Relaxed point defects in LaO2 (C2/m)

Each is one defect in a periodic cell, named by the atoms that it adds and removes. Nearby atoms may have rearranged, and its site needn't be the most stable one. Unless it was free, the lattice is the bulk crystal's, which may come from another functional.

One interstitial Br atom (BrLa18O36, charge -1), loosely relaxed in r2SCAN:
55
Lattice="5.8886 4.1262 6.6308 4.3272 -6.1893 -6.6146 4.3272 6.1893 -6.6146" pbc="T T T"
O 8.756 2.051 -10.366
O 7.588 -2.049 -9.426
O 7.605 2.041 -9.41
La 6.579 -0.005 -8.139
La 9.996 2.022 -8.142
La 6.542 4.081 -8.142
O 5.485 -2.039 -7.553
O 5.487 2.041 -7.55
O 9.018 3.982 -7.592
O 8.878 -0.006 -7.508
O 6.582 0.001 -5.707
O 9.976 2.038 -5.661
O 6.444 -3.986 -5.623
O 6.452 3.985 -5.613
O 13.342 4.102 -5.65
La 5.459 -2.026 -5.074
La 8.883 0.003 -5.076
La 5.461 2.026 -5.069
La 12.29 2.047 -5.06
La 8.935 4.086 -5.072
La 5.398 6.181 -5.043
O 7.857 -2.045 -3.808
O 4.466 0.005 -3.823
O 7.873 2.045 -3.79
O 4.404 4.118 -3.774
O 11.243 4.08 -3.767
O 7.826 6.182 -3.711
O 6.706 -2.056 -2.852
O 3.309 0.004 -2.89
O 10.108 0.043 -2.818
O 6.732 2.067 -2.826
O 10.093 4.123 -2.815
O 6.669 6.182 -2.778
La 5.736 0.001 -1.562
La 8.994 -2.079 -1.534
La 2.195 2.102 -1.53
La 9.061 2.077 -1.526
La 5.67 4.157 -1.53
La 9.065 6.182 -1.518
O 0.937 -0.022 -1.03
O 4.683 2.198 -0.989
O 8.006 0.022 -0.936
O 7.998 4.132 -0.908
O 7.98 8.217 -0.888
Br 3.405 -0.004 0.004
O 9.037 2.093 0.917
O 9.023 6.182 0.936
O 5.869 0.016 1.041
O 5.651 4.146 0.951
La 4.596 2.104 1.535
La 7.961 4.133 1.546
La 8.024 0.012 1.564
O 6.929 6.19 2.843
O 6.931 2.103 2.859
O 5.764 2.02 3.786

One interstitial Br atom (BrLa18O36, atomic moments summing to 0.9 μB), loosely relaxed in r2SCAN:
55
Lattice="5.8886 4.1262 6.6308 4.3272 -6.1893 -6.6146 4.3272 6.1893 -6.6146" pbc="T T T"
O 8.73 2.06 -10.395
O 7.591 -2.017 -9.437
O 7.586 2.017 -9.439
La 6.581 4.019 -8.163
La 6.574 -0.004 -8.137
La 10.016 2.025 -8.144
O 5.474 2.034 -7.567
O 8.988 3.96 -7.607
O 5.475 -2.037 -7.549
O 8.879 -0.002 -7.512
O 6.582 -0.002 -5.705
O 9.982 2.033 -5.666
O 13.371 4.129 -5.66
O 6.472 -3.962 -5.608
O 6.466 3.964 -5.62
La 5.449 -2.026 -5.073
La 8.89 -0.002 -5.078
La 5.447 2.024 -5.08
La 12.289 2.054 -5.078
La 8.884 4.017 -5.054
La 5.413 6.183 -4.978
O 7.876 -2.023 -3.777
O 4.446 -0.004 -3.845
O 7.869 2.013 -3.779
O 4.408 4.124 -3.778
O 11.222 4.111 -3.793
O 7.815 6.188 -3.73
O 3.318 0 -2.877
O 6.731 -2.063 -2.822
O 10.13 0.011 -2.791
O 6.726 2.062 -2.823
O 10.083 4.12 -2.826
O 6.688 6.191 -2.761
La 5.722 0.005 -1.623
La 9.05 -2.065 -1.508
La 9.054 2.066 -1.511
La 2.25 2.173 -1.547
La 5.689 4.164 -1.525
La 9.048 6.184 -1.522
O 4.667 2.224 -0.978
O 1.09 -0.009 -0.93
O 7.98 -0.01 -0.921
O 8.014 4.122 -0.898
O 8.013 8.259 -0.899
Br 3.404 -0.001 0.006
O 5.72 0.005 0.945
O 9.012 2.052 0.928
O 9.012 6.191 0.924
O 5.655 4.149 0.963
La 7.973 -0.003 1.541
La 7.965 4.129 1.548
La 4.552 2.165 1.562
O 6.919 2.061 2.841
O 6.942 6.192 2.856
O 5.776 2.057 3.803

One interstitial Br atom (BrLa18O36, charge +2, atomic moments summing to 0.9 μB), loosely relaxed in r2SCAN:
55
Lattice="5.8886 4.1262 6.6308 4.3272 -6.1893 -6.6146 4.3272 6.1893 -6.6146" pbc="T T T"
O 8.779 2.068 -10.413
O 7.651 -2.01 -9.429
O 7.677 2.002 -9.407
La 10.021 2.227 -8.25
La 6.584 0 -8.135
La 6.566 4.108 -8.148
O 8.883 4.134 -7.563
O 5.533 -2.024 -7.549
O 5.445 2.017 -7.545
O 9.199 -0.021 -7.409
O 6.525 -4.124 -5.725
O 6.606 0.024 -5.728
O 9.936 2.168 -5.66
O 6.521 4.07 -5.723
O 13.386 4.151 -5.674
La 5.482 -2.069 -5.126
La 5.468 2.043 -5.14
La 8.853 4.136 -5.113
La 5.486 6.186 -5.114
La 12.279 2.237 -5.019
La 8.818 -0.03 -4.902
O 4.374 0.041 -3.864
O 7.843 6.155 -3.902
O 7.829 -2.09 -3.803
O 7.809 2.067 -3.833
O 4.4 4.049 -3.844
O 11.262 4.19 -3.765
O 11.206 0.012 -3.731
O 6.689 -1.976 -2.86
O 3.272 -0.025 -2.858
O 6.679 1.979 -2.877
O 6.736 6.156 -2.91
O 10.132 4.103 -2.81
O 10.099 0.014 -2.74
La 9.125 6.199 -1.739
La 5.66 3.934 -1.622
La 9.101 -2.033 -1.524
La 5.651 -0.012 -1.541
La 2.234 2.048 -1.54
La 9.089 2.031 -1.526
O 4.552 2.02 -0.968
O 8.005 4.001 -0.984
O 8.04 8.388 -0.994
O 1.203 -0.024 -0.932
O 7.978 0.002 -0.917
Br 6.807 6.176 -0.014
O 8.739 6.189 0.766
O 5.637 -0.024 0.891
O 9.055 2.034 0.923
O 5.573 3.969 0.967
La 7.963 -0.006 1.518
La 4.515 2.013 1.497
La 7.918 3.939 1.607
O 6.924 1.955 2.835
O 5.783 2.069 3.776
